Relaxed structures from a DFT study of gaseous SnOI; name: iodooxotin

They can include metastable forms and fragments. An ion may have rearranged or come apart. Learned potentials proposed many of the starting structures.

The neutral form of SnOI (1 I, 1 O and 1 Sn atoms, doublet), relaxed in ωB97X-D3(BJ):
3
pbc="F F F"
Sn 0.267 0.949 0.479
O -1.463 0.017 0.648
I 1.196 -0.966 -1.128

The cation of SnOI (1 I, 1 O and 1 Sn atoms, charge +1, singlet), relaxed in ωB97X-D3(BJ):
3
pbc="F F F"
Sn 0.366 1.295 0.626
O -0.865 -0.192 0.255
I 0.499 -1.103 -0.882

The anion of SnOI (1 I, 1 O and 1 Sn atoms, charge -1, singlet), relaxed in ωB97X-D3(BJ):
3
pbc="F F F"
Sn 0.135 0.854 0.501
O -1.565 0.186 0.784
I 1.43 -1.04 -1.285
